Relaxed structures: MgS0.375Te0.625/Zn0.8125Cd0.1875Te on Zn0.9375Mg0.0625Te(110)

Each layer is strained to the substrate's lattice, and an alloy is one quasirandom cell.

Bulk MgS0.375Te0.625, strained in its (110) plane (16 Mg, 6 S and 10 Te atoms), relaxed in r2SCAN+rVV10:
32
Lattice="8.6408 0 0 0 12.22 0 0 0 8.7427" pbc="T T T"
Mg 0.192 5.913 1.121
Mg 4.128 5.913 1.117
Te 2.157 10.791 1.134
Te 6.479 10.824 1.127
S 2.158 4.429 1.161
Te 6.479 4.435 1.189
Mg 0.008 0.306 1.291
Mg 4.304 0.302 1.296
Mg 2.138 3.074 3.309
Te 0.086 7.525 3.33
Te 4.274 7.524 3.326
Mg 6.504 9.103 3.266
S 0.049 1.658 3.362
S 4.238 1.657 3.364
Mg 6.458 2.858 3.496
Mg 2.185 9.301 3.47
Mg 0.184 0.08 5.272
Mg 4.139 0.079 5.276
S 2.157 4.473 5.393
S 6.476 4.471 5.381
Mg 0 5.744 5.415
Mg 4.317 5.746 5.415
S 2.163 10.81 5.41
Te 6.484 10.802 5.427
Mg 2.177 9.357 7.443
Mg 6.461 3.186 7.46
Te 0.046 1.61 7.582
Te 4.243 1.607 7.587
Mg 2.143 3.365 7.631
Te 0.087 7.496 7.589
Te 4.268 7.501 7.589
Mg 6.505 9.139 7.654

Bulk Zn0.8125Cd0.1875Te, strained in its (110) plane (3 Cd, 16 Te and 13 Zn atoms), relaxed in r2SCAN+rVV10:
32
Lattice="8.6408 0 0 0 12.22 0 0 0 8.7884" pbc="T T T"
Te 2.145 4.599 1.1
Zn 0.023 6.147 1.11
Zn 4.292 6.149 1.116
Te 2.145 10.682 1.114
Te 6.493 10.708 1.101
Zn 0.015 12.205 1.112
Zn 4.303 12.197 1.125
Te 6.486 4.695 1.195
Te 4.323 1.612 3.192
Zn 6.526 3.058 3.247
Te 4.314 7.745 3.2
Te 0.002 1.486 3.281
Zn 2.118 3.062 3.26
Te 0.017 7.625 3.287
Zn 2.124 9.175 3.265
Zn 6.528 9.175 3.26
Te 6.574 4.576 5.384
Te 2.065 4.479 5.498
Zn 0.027 6.139 5.479
Cd 4.289 6.155 5.485
Te 2.077 10.57 5.489
Te 6.577 10.591 5.493
Zn 0.022 12.189 5.466
Cd 4.317 12.218 5.466
Te 0.084 1.4 7.688
Zn 2.108 3.062 7.731
Cd 6.512 3.077 7.723
Te 0.002 7.601 7.699
Zn 2.12 9.169 7.732
Zn 6.524 9.173 7.729
Te 4.218 1.518 7.795
Te 4.321 7.722 7.793

A superlattice of the two layers (6 Cd, 32 Mg, 12 S, 52 Te and 26 Zn atoms), relaxed in r2SCAN:
128
Lattice="8.6408 0 0 0 12.22 0 0 0 35.0623" pbc="T T T"
S 2.133 4.363 1.147
Mg 0.198 5.876 1.081
Mg 4.093 5.861 1.09
Te 6.482 10.739 1.092
Te 2.142 10.682 1.212
Te 6.477 4.476 1.336
Mg 0.012 0.189 1.352
Mg 4.29 0.174 1.376
Mg 6.466 8.999 3.228
Mg 2.151 2.999 3.31
Te 0.064 7.443 3.335
S 0.057 1.585 3.386
S 4.244 1.581 3.403
Te 4.237 7.427 3.352
Mg 6.471 2.784 3.545
Mg 2.155 9.199 3.542
Mg 0.182 0.004 5.294
Mg 4.123 0.006 5.311
S 2.151 4.397 5.4
S 6.475 4.395 5.429
Mg 4.311 5.661 5.446
Mg 8.635 5.667 5.43
S 2.153 10.739 5.449
Te 6.472 10.728 5.38
Mg 6.48 3.111 7.498
Mg 2.153 9.278 7.464
Te 0.056 1.533 7.601
Te 4.254 1.543 7.607
Mg 2.151 3.292 7.632
Te 0.059 7.438 7.589
Te 4.25 7.44 7.596
Mg 6.475 9.082 7.62
Te 6.478 10.744 9.849
S 2.155 4.378 9.883
Te 6.479 4.397 9.942
Mg 0.197 5.865 9.865
Mg 4.117 5.86 9.865
Te 2.157 10.713 9.884
Mg 0.01 0.217 10.041
Mg 4.304 0.217 10.038
Mg 2.157 3.002 12.003
Mg 6.48 9.022 11.989
S 0.065 1.597 12.089
S 4.254 1.601 12.082
Te 0.064 7.445 12.099
Te 4.252 7.449 12.091
Mg 6.482 2.798 12.229
Mg 2.156 9.221 12.209
Mg 0.185 0.025 14.001
Mg 4.137 0.019 13.981
S 2.16 4.398 14.083
S 6.483 4.386 14.136
S 2.16 10.764 14.117
Te 6.483 10.762 14.113
Mg 4.325 5.665 14.185
Mg 8.639 5.671 14.203
Mg 2.167 9.304 16.135
Mg 6.48 3.141 16.24
Mg 2.168 3.202 16.236
Te 4.297 1.488 16.327
Te 0.048 7.512 16.316
Te 4.278 7.497 16.295
Te 0.03 1.502 16.351
Mg 6.478 9.147 16.363
Te 6.496 4.697 18.547
Te 2.158 10.761 18.537
Zn 0.022 0.072 18.58
Zn 4.304 0.071 18.568
Te 2.163 4.67 18.62
Zn 0.028 6.199 18.6
Zn 4.313 6.196 18.59
Te 6.491 10.792 18.615
Te 4.328 1.683 20.645
Te 4.332 7.823 20.64
Zn 6.533 3.129 20.659
Zn 2.132 9.246 20.699
Te 0.007 1.552 20.76
Zn 2.123 3.122 20.759
Te 0.013 7.702 20.751
Zn 6.532 9.268 20.764
Te 6.575 4.647 22.808
Zn 0.029 0.031 22.942
Cd 4.315 0.071 22.927
Zn 0.029 6.21 22.94
Cd 4.292 6.235 22.933
Te 2.083 10.625 22.946
Te 2.069 4.553 22.989
Te 6.578 10.665 22.997
Te 0.09 1.474 25.166
Zn 2.112 3.138 25.227
Cd 6.516 3.158 25.163
Te 0.008 7.663 25.174
Zn 2.13 9.232 25.207
Zn 6.529 9.236 25.224
Te 4.222 1.593 25.266
Te 4.328 7.778 25.265
Zn 0.02 0.064 27.384
Zn 4.304 0.06 27.393
Te 2.148 4.656 27.409
Zn 0.027 6.21 27.38
Zn 4.296 6.207 27.383
Te 2.151 10.756 27.38
Te 6.496 10.788 27.376
Te 6.492 4.748 27.456
Te 4.328 1.668 29.492
Zn 6.527 3.125 29.529
Te 0.023 7.714 29.539
Te 4.325 7.822 29.457
Zn 2.141 9.256 29.546
Zn 6.531 9.264 29.541
Te 0.007 1.552 29.572
Zn 2.129 3.125 29.595
Te 6.572 4.668 31.653
Zn 0.034 6.227 31.718
Cd 4.283 6.253 31.749
Zn 0.031 0.032 31.756
Cd 4.311 0.071 31.791
Te 2.066 4.563 31.837
Te 2.081 10.627 31.791
Te 6.576 10.656 31.789
Te 0.115 1.485 33.969
Cd 6.524 3.124 33.958
Te 0.012 7.621 33.967
Zn 2.113 9.223 34.035
Zn 6.524 9.2 34.001
Te 4.195 1.629 34.101
Zn 2.103 3.185 34.124
Te 4.303 7.749 34.103
